Relaxed point defects in MoGe2 (Pnma)

Each is one defect in a periodic cell, named by the atoms that it adds and removes. Nearby atoms may have rearranged, and its site needn't be the most stable one. Unless it was free, the lattice is the bulk crystal's, which may come from another functional.

Sn in place of one Ge atom (Ge31Mo16Sn), relaxed in r2SCAN:
48
Lattice="-6.3488 -6.9235 0 6.3488 -6.9235 0 6.3488 0 8.5751" pbc="T T T"
Ge -2.33 -6.055 0.347
Ge 4.042 -6.055 0.35
Ge -2.305 -9.51 0.358
Ge 4.044 -9.524 0.358
Ge -0.397 -11.25 1.13
Ge 5.951 -7.784 1.13
Ge -0.395 -7.793 1.16
Ge -0.395 -4.317 1.16
Mo 1.585 -12.979 1.47
Mo 1.59 -9.518 1.471
Mo 1.612 -6.055 1.492
Mo 1.59 -2.592 1.471
Mo -1.582 -9.519 2.823
Mo 4.767 -9.515 2.823
Mo -1.587 -6.055 2.823
Mo 4.772 -6.055 2.829
Ge 2.776 -11.246 3.157
Ge 2.782 -7.786 3.167
Ge 2.782 -4.324 3.166
Ge 2.776 -0.864 3.157
Ge 0.862 -9.507 3.937
Ge 0.863 -6.055 3.95
Ge 7.222 -6.055 3.947
Ge 0.862 -2.603 3.937
Ge 5.496 -11.25 4.635
Ge -0.853 -7.784 4.635
Ge 5.5 -7.789 4.635
Ge 5.499 -4.321 4.635
Ge 3.586 -12.979 5.415
Ge 3.586 -9.514 5.398
Ge 3.569 -6.055 5.416
Ge 3.586 -2.596 5.398
Mo 7.972 -7.823 5.727
Mo 7.972 -4.287 5.727
Mo 1.589 -7.786 5.755
Mo 1.589 -4.324 5.755
Mo 4.769 -11.247 7.109
Mo 4.714 -7.825 7.099
Mo 4.714 -4.285 7.099
Mo 4.769 -0.863 7.109
Ge 6.751 -9.518 7.446
Ge 0.405 -6.055 7.447
Ge 6.751 -2.592 7.446
Sn 6.746 -6.055 7.457
Ge 2.308 -7.788 8.234
Ge 8.705 -7.817 8.237
Ge 2.308 -4.322 8.233
Ge 8.705 -4.293 8.237
